Relaxed structures from a DFT study of the etch step *WBr3 + *Br → WBr4(g) (the W is an adatom, and takes Br from the terrace) on W(110) with 0.9 Br per nm² on its terrace

They can include metastable forms and reference structures, such as a clean host or a free molecule. Learned potentials proposed many of the starting structures, and made any amorphous part.

A slab (4 Br and 65 W atoms), relaxed in r2SCAN+rVV10 with the first 32 atoms held:
69
Lattice="10.9511 0 0 -3.6504 10.3248 0 0 0 25" pbc="T T F"
W 0.913 1.291 6
W 3.65 1.291 6
W 6.388 1.291 6
W 9.126 1.291 6
W 0 3.872 6
W 2.738 3.872 6
W 5.475 3.872 6
W 8.213 3.872 6
W -0.913 6.453 6
W 1.825 6.453 6
W 4.563 6.453 6
W 7.301 6.453 6
W -1.825 9.034 6
W 0.913 9.034 6
W 3.65 9.034 6
W 6.388 9.034 6
W 0 0 8.235
W 2.738 0 8.235
W 5.476 0 8.235
W 8.213 0 8.235
W -0.913 2.581 8.235
W 1.825 2.581 8.235
W 4.563 2.581 8.235
W 7.301 2.581 8.235
W -1.825 5.162 8.235
W 0.913 5.162 8.235
W 3.65 5.162 8.235
W 6.388 5.162 8.235
W -2.738 7.744 8.235
W 0 7.744 8.235
W 2.738 7.744 8.235
W 5.475 7.744 8.235
W 3.633 1.271 10.441
W 7.313 6.476 10.441
W 0.895 1.297 10.484
W 6.387 1.294 10.488
W 9.109 1.303 10.491
W 0.006 3.864 10.461
W 2.729 3.863 10.491
W 5.473 3.874 10.467
W 8.21 3.871 10.488
W -0.897 6.446 10.473
W 1.833 6.447 10.473
W 4.568 6.464 10.49
W -1.824 9.033 10.492
W 0.924 9.022 10.472
W 3.659 9.032 10.462
W 6.376 9.049 10.484
W 4.544 2.511 12.64
W -1.782 5.174 12.612
W 6.449 5.205 12.639
W -2.714 7.742 12.605
W -0.018 7.756 12.647
W -3.628 10.309 12.63
W -0.903 10.303 12.604
W 1.829 10.28 12.613
W 8.211 0.004 12.669
W 1.785 2.574 12.68
W 10.035 2.582 12.669
W 3.672 5.148 12.696
W 0.902 5.172 12.654
W 2.726 7.751 12.655
W 5.469 7.784 12.679
W 7.214 2.643 12.787
W 5.236 4.042 14.541
Br 8.641 1.636 14.8
Br 2.269 6.141 14.783
Br 3.277 2.363 15.12
Br 6.17 6.448 15.119

A slab (4 Br and 65 W atoms), relaxed in r2SCAN+rVV10 with the first 32 atoms held:
69
Lattice="10.9511 0 0 -3.6504 10.3248 0 0 0 25" pbc="T T F"
W 0.913 1.291 6
W 3.65 1.291 6
W 6.388 1.291 6
W 9.126 1.291 6
W 0 3.872 6
W 2.738 3.872 6
W 5.475 3.872 6
W 8.213 3.872 6
W -0.913 6.453 6
W 1.825 6.453 6
W 4.563 6.453 6
W 7.301 6.453 6
W -1.825 9.034 6
W 0.913 9.034 6
W 3.65 9.034 6
W 6.388 9.034 6
W 0 0 8.235
W 2.738 0 8.235
W 5.476 0 8.235
W 8.213 0 8.235
W -0.913 2.581 8.235
W 1.825 2.581 8.235
W 4.563 2.581 8.235
W 7.301 2.581 8.235
W -1.825 5.162 8.235
W 0.913 5.162 8.235
W 3.65 5.162 8.235
W 6.388 5.162 8.235
W -2.738 7.744 8.235
W 0 7.744 8.235
W 2.738 7.744 8.235
W 5.475 7.744 8.235
W 3.631 1.268 10.444
W 7.322 6.475 10.446
W 0.894 1.292 10.474
W 6.373 1.297 10.479
W 9.103 1.309 10.495
W -0.011 3.86 10.478
W 2.726 3.862 10.483
W 5.469 3.874 10.468
W 8.203 3.875 10.503
W 1.832 6.45 10.474
W -0.895 6.455 10.466
W 4.565 6.467 10.491
W -1.82 9.031 10.488
W 0.926 9.023 10.476
W 3.662 9.046 10.474
W 6.381 9.048 10.476
W 8.196 0.012 12.637
W 10.931 0.003 12.626
W 4.54 2.515 12.636
W 0.916 5.173 12.643
W 6.415 5.238 12.63
W -2.722 7.732 12.603
W -0.027 7.758 12.644
W -0.906 10.3 12.599
W 1.841 10.295 12.627
W -0.872 2.541 12.672
W 1.783 2.587 12.675
W -1.805 5.184 12.659
W 3.654 5.157 12.701
W 2.731 7.764 12.673
W 5.465 7.784 12.678
W 7.207 2.626 12.798
W 5.183 4.074 14.533
Br 8.921 3.462 14.807
Br 2.207 6.174 14.782
Br 3.235 2.376 15.099
Br 6.204 6.393 15.17

A slab (4 Br and 65 W atoms), relaxed in r2SCAN+rVV10 with the first 32 atoms held:
69
Lattice="10.9511 0 0 -3.6504 10.3248 0 0 0 25" pbc="T T F"
W 0.913 1.291 6
W 3.65 1.291 6
W 6.388 1.291 6
W 9.126 1.291 6
W 0 3.872 6
W 2.738 3.872 6
W 5.475 3.872 6
W 8.213 3.872 6
W -0.913 6.453 6
W 1.825 6.453 6
W 4.563 6.453 6
W 7.301 6.453 6
W -1.825 9.034 6
W 0.913 9.034 6
W 3.65 9.034 6
W 6.388 9.034 6
W 0 0 8.235
W 2.738 0 8.235
W 5.476 0 8.235
W 8.213 0 8.235
W -0.913 2.581 8.235
W 1.825 2.581 8.235
W 4.563 2.581 8.235
W 7.301 2.581 8.235
W -1.825 5.162 8.235
W 0.913 5.162 8.235
W 3.65 5.162 8.235
W 6.388 5.162 8.235
W -2.738 7.744 8.235
W 0 7.744 8.235
W 2.738 7.744 8.235
W 5.475 7.744 8.235
W 3.632 1.264 10.447
W 7.312 6.485 10.443
W 0.894 1.287 10.467
W 6.387 1.284 10.495
W 9.113 1.296 10.484
W 0.017 3.875 10.47
W 2.744 3.861 10.498
W 5.477 3.874 10.469
W 8.215 3.88 10.474
W 1.84 6.439 10.485
W -0.897 6.451 10.465
W 4.578 6.453 10.49
W -1.83 9.037 10.488
W 0.919 9.021 10.472
W 3.647 9.022 10.481
W 6.371 9.045 10.486
W 2.721 0.003 12.6
W 4.532 2.503 12.637
W 10.022 2.585 12.646
W -1.778 5.172 12.611
W 6.454 5.201 12.647
W 0.026 7.735 12.632
W 2.741 7.729 12.631
W -2.71 7.752 12.601
W -3.622 10.311 12.637
W 1.795 2.545 12.665
W 7.282 2.67 12.725
W 3.67 5.095 12.746
W 0.873 5.194 12.673
W 5.443 7.763 12.7
W 1.838 10.296 12.687
W 4.565 10.323 12.675
W 5.413 3.92 14.533
Br 8.674 1.613 14.774
Br 1.981 4.222 14.853
Br 4.923 1.385 15.137
Br 5.98 6.444 15.119

A slab (4 Br and 65 W atoms), relaxed in r2SCAN+rVV10 with the first 32 atoms held:
69
Lattice="10.9511 0 0 -3.6504 10.3248 0 0 0 25" pbc="T T F"
W 0.913 1.291 6
W 3.65 1.291 6
W 6.388 1.291 6
W 9.126 1.291 6
W 0 3.872 6
W 2.738 3.872 6
W 5.475 3.872 6
W 8.213 3.872 6
W -0.913 6.453 6
W 1.825 6.453 6
W 4.563 6.453 6
W 7.301 6.453 6
W -1.825 9.034 6
W 0.913 9.034 6
W 3.65 9.034 6
W 6.388 9.034 6
W 0 0 8.235
W 2.738 0 8.235
W 5.476 0 8.235
W 8.213 0 8.235
W -0.913 2.581 8.235
W 1.825 2.581 8.235
W 4.563 2.581 8.235
W 7.301 2.581 8.235
W -1.825 5.162 8.235
W 0.913 5.162 8.235
W 3.65 5.162 8.235
W 6.388 5.162 8.235
W -2.738 7.744 8.235
W 0 7.744 8.235
W 2.738 7.744 8.235
W 5.475 7.744 8.235
W 0.907 1.306 10.467
W 3.644 1.266 10.456
W 6.38 1.294 10.479
W 9.126 1.295 10.471
W -0.012 3.885 10.483
W 2.741 3.858 10.489
W 5.459 3.876 10.483
W 8.214 3.889 10.473
W 1.836 6.443 10.482
W 4.57 6.441 10.48
W -0.906 6.456 10.469
W 7.325 6.471 10.46
W -1.833 9.042 10.491
W 0.915 9.023 10.462
W 3.646 9.03 10.477
W 6.383 9.039 10.486
W 2.742 0.009 12.613
W 8.206 0.016 12.619
W 1.794 2.575 12.64
W 7.285 2.559 12.641
W 10.008 2.551 12.624
W 0.881 5.173 12.621
W -2.672 7.734 12.623
W 0.008 7.756 12.628
W 2.74 7.764 12.629
W 5.454 7.786 12.641
W -0.01 0.034 12.682
W 4.488 2.563 12.698
W 9.126 5.143 12.72
W 6.4 5.187 12.664
W 1.827 10.306 12.667
W 3.652 5.157 12.781
W 5.238 4.079 14.613
Br 6.969 8.63 14.746
Br 6.07 1.609 14.949
Br 7.781 5.005 15.17
Br 3.448 5.595 15.511

A slab (4 Br and 65 W atoms), relaxed in r2SCAN+rVV10 with the first 32 atoms held:
69
Lattice="10.9511 0 0 -3.6504 10.3248 0 0 0 25" pbc="T T F"
W 0.913 1.291 6
W 3.65 1.291 6
W 6.388 1.291 6
W 9.126 1.291 6
W 0 3.872 6
W 2.738 3.872 6
W 5.475 3.872 6
W 8.213 3.872 6
W -0.913 6.453 6
W 1.825 6.453 6
W 4.563 6.453 6
W 7.301 6.453 6
W -1.825 9.034 6
W 0.913 9.034 6
W 3.65 9.034 6
W 6.388 9.034 6
W 0 0 8.235
W 2.738 0 8.235
W 5.476 0 8.235
W 8.213 0 8.235
W -0.913 2.581 8.235
W 1.825 2.581 8.235
W 4.563 2.581 8.235
W 7.301 2.581 8.235
W -1.825 5.162 8.235
W 0.913 5.162 8.235
W 3.65 5.162 8.235
W 6.388 5.162 8.235
W -2.738 7.744 8.235
W 0 7.744 8.235
W 2.738 7.744 8.235
W 5.475 7.744 8.235
W 0.902 1.285 10.483
W 3.619 1.27 10.459
W 6.378 1.286 10.473
W 9.113 1.292 10.487
W 0.003 3.873 10.492
W 2.731 3.872 10.492
W 5.476 3.872 10.467
W 8.219 3.879 10.491
W 1.84 6.445 10.488
W -0.901 6.462 10.454
W 4.573 6.459 10.477
W 7.327 6.474 10.455
W -1.831 9.039 10.486
W 0.912 9.033 10.466
W 3.648 9.034 10.479
W 6.376 9.037 10.464
W 8.218 0.007 12.638
W 4.559 2.536 12.615
W 10.032 2.551 12.642
W 0.864 5.214 12.644
W 6.388 5.216 12.622
W 0.007 7.746 12.621
W 2.741 7.748 12.633
W 8.214 7.72 12.595
W 5.456 7.77 12.64
W -0.854 10.289 12.64
W 1.854 10.318 12.645
W 10.909 0.01 12.669
W 1.796 2.598 12.725
W -1.813 5.169 12.693
W 7.241 2.59 12.803
W 3.706 5.147 12.789
W 5.492 3.852 14.501
Br 1.471 0.726 14.764
Br 9.01 3.484 14.833
Br 1.987 4.408 14.815
Br 5.451 3.808 16.949

A slab (4 Br and 65 W atoms), relaxed in r2SCAN+rVV10 with the first 32 atoms held:
69
Lattice="10.9511 0 0 -3.6504 10.3248 0 0 0 22.5" pbc="T T F"
W 0.913 1.291 6
W 3.65 1.291 6
W 6.388 1.291 6
W 9.126 1.291 6
W 0 3.872 6
W 2.738 3.872 6
W 5.475 3.872 6
W 8.213 3.872 6
W -0.913 6.453 6
W 1.825 6.453 6
W 4.563 6.453 6
W 7.301 6.453 6
W -1.825 9.034 6
W 0.913 9.034 6
W 3.65 9.034 6
W 6.388 9.034 6
W 0 0 8.235
W 2.738 0 8.235
W 5.476 0 8.235
W 8.213 0 8.235
W -0.913 2.581 8.235
W 1.825 2.581 8.235
W 4.563 2.581 8.235
W 7.301 2.581 8.235
W -1.825 5.162 8.235
W 0.913 5.162 8.235
W 3.65 5.162 8.235
W 6.388 5.162 8.235
W -2.738 7.744 8.235
W 0 7.744 8.235
W 2.738 7.744 8.235
W 5.475 7.744 8.235
W 0.908 1.306 10.467
W 3.644 1.266 10.456
W 6.38 1.294 10.479
W 9.126 1.295 10.471
W -0.012 3.885 10.483
W 2.741 3.858 10.489
W 5.458 3.876 10.483
W 8.214 3.889 10.473
W 1.836 6.443 10.482
W 4.57 6.441 10.48
W -0.906 6.456 10.469
W 7.325 6.471 10.46
W -1.833 9.043 10.491
W 0.915 9.023 10.461
W 3.646 9.03 10.477
W 6.383 9.039 10.486
W 2.742 0.009 12.613
W 8.206 0.017 12.619
W 1.794 2.575 12.64
W 7.286 2.559 12.641
W 10.008 2.551 12.624
W 0.881 5.173 12.621
W -2.671 7.734 12.623
W 0.008 7.756 12.628
W 2.74 7.764 12.629
W 5.454 7.786 12.64
W -0.01 0.034 12.681
W 4.488 2.564 12.698
W 9.126 5.143 12.721
W 6.4 5.188 12.663
W 1.827 10.306 12.666
W 3.652 5.157 12.781
W 5.236 4.083 14.611
Br 6.968 8.631 14.745
Br 6.061 1.611 14.948
Br 7.78 5.011 15.168
Br 3.451 5.607 15.509

A molecule (4 Br and 1 W atoms, net moment 2 μB), relaxed in r2SCAN+rVV10:
5
pbc="F F F"
W 0 0 0
Br -1.496 1.619 0.898
Br -0.405 -0.245 -2.332
Br -0.342 -2.089 1.087
Br 2.243 0.715 0.348

A slab (4 Br and 65 W atoms), relaxed in r2SCAN+rVV10 with the first 32 atoms held:
69
Lattice="10.9511 0 0 -3.6504 10.3248 0 0 0 22.5" pbc="T T F"
W 0.913 1.291 6
W 3.65 1.291 6
W 6.388 1.291 6
W 9.126 1.291 6
W 0 3.872 6
W 2.738 3.872 6
W 5.475 3.872 6
W 8.213 3.872 6
W -0.913 6.453 6
W 1.825 6.453 6
W 4.563 6.453 6
W 7.301 6.453 6
W -1.825 9.034 6
W 0.913 9.034 6
W 3.65 9.034 6
W 6.388 9.034 6
W 0 0 8.235
W 2.738 0 8.235
W 5.476 0 8.235
W 8.213 0 8.235
W -0.913 2.581 8.235
W 1.825 2.581 8.235
W 4.563 2.581 8.235
W 7.301 2.581 8.235
W -1.825 5.162 8.235
W 0.913 5.162 8.235
W 3.65 5.162 8.235
W 6.388 5.162 8.235
W -2.738 7.744 8.235
W 0 7.744 8.235
W 2.738 7.744 8.235
W 5.475 7.744 8.235
W 0.909 1.287 10.482
W 3.655 1.28 10.468
W 6.383 1.301 10.468
W 9.129 1.295 10.482
W -0.005 3.875 10.478
W 2.731 3.858 10.462
W 5.481 3.87 10.477
W 8.211 3.879 10.475
W -0.905 6.445 10.487
W 1.825 6.436 10.487
W 4.563 6.47 10.487
W 7.293 6.461 10.487
W -1.823 9.027 10.475
W 0.908 9.036 10.477
W 3.657 9.048 10.462
W 6.393 9.031 10.478
W 2.717 0.029 12.635
W 8.223 0.011 12.61
W 1.816 2.57 12.61
W 7.321 2.552 12.635
W 10.032 2.583 12.632
W 3.648 5.139 12.64
W 9.123 5.157 12.636
W -2.735 7.749 12.636
W 2.741 7.767 12.64
W -3.644 10.323 12.632
W 5.465 0.037 12.666
W 4.573 2.545 12.665
W 6.436 5.114 12.66
W -0.048 7.792 12.66
W 0.907 5.15 12.75
W 5.481 7.756 12.751
W 3.195 6.453 14.726
Br 4.865 4.277 14.884
Br 1.523 8.629 14.884
Br 1.16 5.106 15.448
Br 5.232 7.796 15.448

A slab (4 Br and 65 W atoms), relaxed in r2SCAN+rVV10 with the first 32 atoms held:
69
Lattice="10.9511 0 0 -3.6504 10.3248 0 0 0 22.5" pbc="T T F"
W 0.913 1.291 6
W 3.65 1.291 6
W 6.388 1.291 6
W 9.126 1.291 6
W 0 3.872 6
W 2.738 3.872 6
W 5.475 3.872 6
W 8.213 3.872 6
W -0.913 6.453 6
W 1.825 6.453 6
W 4.563 6.453 6
W 7.301 6.453 6
W -1.825 9.034 6
W 0.913 9.034 6
W 3.65 9.034 6
W 6.388 9.034 6
W 0 0 8.235
W 2.738 0 8.235
W 5.476 0 8.235
W 8.213 0 8.235
W -0.913 2.581 8.235
W 1.825 2.581 8.235
W 4.563 2.581 8.235
W 7.301 2.581 8.235
W -1.825 5.162 8.235
W 0.913 5.162 8.235
W 3.65 5.162 8.235
W 6.388 5.162 8.235
W -2.738 7.744 8.235
W 0 7.744 8.235
W 2.738 7.744 8.235
W 5.475 7.744 8.235
W 0.913 1.276 10.482
W 3.656 1.282 10.485
W 6.382 1.3 10.486
W 9.126 1.305 10.482
W 2.722 3.846 10.453
W 0 3.87 10.484
W 5.49 3.881 10.471
W 8.214 3.889 10.471
W -0.904 6.444 10.489
W 1.824 6.424 10.467
W 4.564 6.482 10.467
W 7.292 6.462 10.489
W -1.826 9.017 10.471
W 0.898 9.025 10.47
W 6.389 9.036 10.484
W 3.667 9.06 10.453
W -0.903 2.584 12.622
W 1.77 2.594 12.639
W 3.675 5.113 12.629
W 6.394 5.119 12.646
W 9.113 5.16 12.633
W -2.724 7.746 12.633
W -0.006 7.787 12.647
W 2.714 7.793 12.629
W 4.618 10.312 12.639
W 7.291 10.322 12.622
W 4.555 2.583 12.675
W 7.277 2.599 12.68
W 0.937 5.182 12.75
W -0.888 10.307 12.68
W 1.833 10.324 12.675
W 5.451 7.724 12.75
W 3.193 6.453 14.635
Br 6.96 0.865 14.76
Br 3.077 1.715 14.76
Br 1.037 5.489 15.478
Br 5.344 7.427 15.48

A slab (4 Br and 65 W atoms), relaxed in r2SCAN+rVV10 with the first 32 atoms held:
69
Lattice="10.9511 0 0 -3.6504 10.3248 0 0 0 22.5" pbc="T T F"
W 0.913 1.291 6
W 3.65 1.291 6
W 6.388 1.291 6
W 9.126 1.291 6
W 0 3.872 6
W 2.738 3.872 6
W 5.475 3.872 6
W 8.213 3.872 6
W -0.913 6.453 6
W 1.825 6.453 6
W 4.563 6.453 6
W 7.301 6.453 6
W -1.825 9.034 6
W 0.913 9.034 6
W 3.65 9.034 6
W 6.388 9.034 6
W 0 0 8.235
W 2.738 0 8.235
W 5.476 0 8.235
W 8.213 0 8.235
W -0.913 2.581 8.235
W 1.825 2.581 8.235
W 4.563 2.581 8.235
W 7.301 2.581 8.235
W -1.825 5.162 8.235
W 0.913 5.162 8.235
W 3.65 5.162 8.235
W 6.388 5.162 8.235
W -2.738 7.744 8.235
W 0 7.744 8.235
W 2.738 7.744 8.235
W 5.475 7.744 8.235
W 6.399 9.065 10.449
W 0.914 1.278 10.468
W 3.64 1.277 10.47
W 6.389 1.295 10.482
W 9.124 1.315 10.457
W 2.722 3.843 10.468
W 0 3.87 10.479
W 5.465 3.866 10.495
W 8.197 3.887 10.483
W -0.909 6.45 10.478
W 1.823 6.437 10.484
W 4.575 6.453 10.489
W 7.294 6.475 10.486
W -1.816 9.028 10.473
W 0.923 9.022 10.477
W 3.662 9.034 10.478
W 0.018 0.01 12.596
W 2.747 -0.001 12.634
W 10.019 2.591 12.609
W -1.818 5.159 12.631
W -2.706 7.742 12.643
W 0.029 7.744 12.641
W 1.789 10.306 12.614
W 8.196 0.036 12.655
W 4.578 2.547 12.671
W 7.348 2.547 12.674
W 1.849 2.553 12.653
W 0.839 5.182 12.68
W 3.608 5.152 12.681
W 2.769 7.716 12.714
W 5.55 7.801 12.671
W 6.358 5.208 12.791
W 4.818 6.353 14.599
Br 6.06 3.274 14.812
Br 1.978 4.094 14.794
Br 4.093 8.903 14.872
Br 5.155 6.042 17.025
